FrPtClF5 (Cm)

This crystal was derived from FrPtF6 (R-3m; itself a constructed crystal) by replacing 16.7% of the F by Cl in an ordered pattern.

Method
PBEsol: plane-wave DFT (our DFT code), gave the structure
HSE06: hybrid DFT (our DFT code), relaxed for itself
r2SCAN: meta-GGA DFT (our DFT code), relaxed for itself

Computing times, on virtual CPUs of a shared AMD EPYC server
Method | k-points | One run
PBEsol (our DFT code) | 8×8×8 | 2.7 min on 1 CPU
r2SCAN (our DFT code) | 8×8×8 | 2.2 min on 1 CPU
r2SCAN-L (VASP) | 8×8×8 | not given
HSE06 (our DFT code) | 7×7×7 | 2 min on 8 CPUs
One run is the wall time to compute the 8-atom cell from scratch, at fixed geometry with those k-points, plus any analysis of its bands, orbitals and charges, which differs between methods.

An atom moved by 0.8 Å as the cell relaxed, so its bonds may not be those that it was built with. HSE06 tends to make a metal's bands too wide and its moments too large, so a GGA is often nearer to measurement. The density of states is a broadened average over interpolated bands, and can be 20% or more from the value at the Fermi level itself.

Structure
The crystal is monoclinic (Cm). Its primitive cell in POSCAR format:
FrPtClF5
1.0
-3.1034 1.4353 5.6616
0 -3.341 5.808
3.1034 1.4353 5.6616
Cl F Pt Fr
1 5 1 1
Direct
0.6849 0.0257 0.6849
0.3355 0.9148 0.3355
0.5872 0.5264 0.1561
0.4026 0.4977 0.8327
0.1561 0.5264 0.5872
0.8327 0.4977 0.4026
0.4983 0.5033 0.4983
0.0025 0.008 0.0025

Stability
At 0 K, PBEsol finds no imaginary vibration at the zone centre, though HSE06 finds it unstable, with imaginary vibration at the zone centre (down to 82i cm⁻¹).

Properties
Property | PBEsol | HSE06 | r2SCAN
Formation energy (eV/atom) | −1.608 | −1.575 | −1.755
Volume per atom (Å³) | 21.14 | 22.81 | 21.14
Bulk modulus (GPa) | 9 | n/a | 11
Density of states within 0.4 eV of E_F (states/eV per atom) | 0.92 | 0.41 | 0.92
Shear modulus (GPa) | 3 | n/a | 4
Debye temperature from elasticity (K) | 92 | n/a | 99

It has no band gap in PBEsol, and the states at the Fermi level are mainly F p and Pt d. It has none in HSE06 either. In VASP, PBEsol gives a volume per atom of 20.62 Å³. The machine-learned potential PET-MAD-S 1.6 has no result, as it relaxes the crystal to another structure.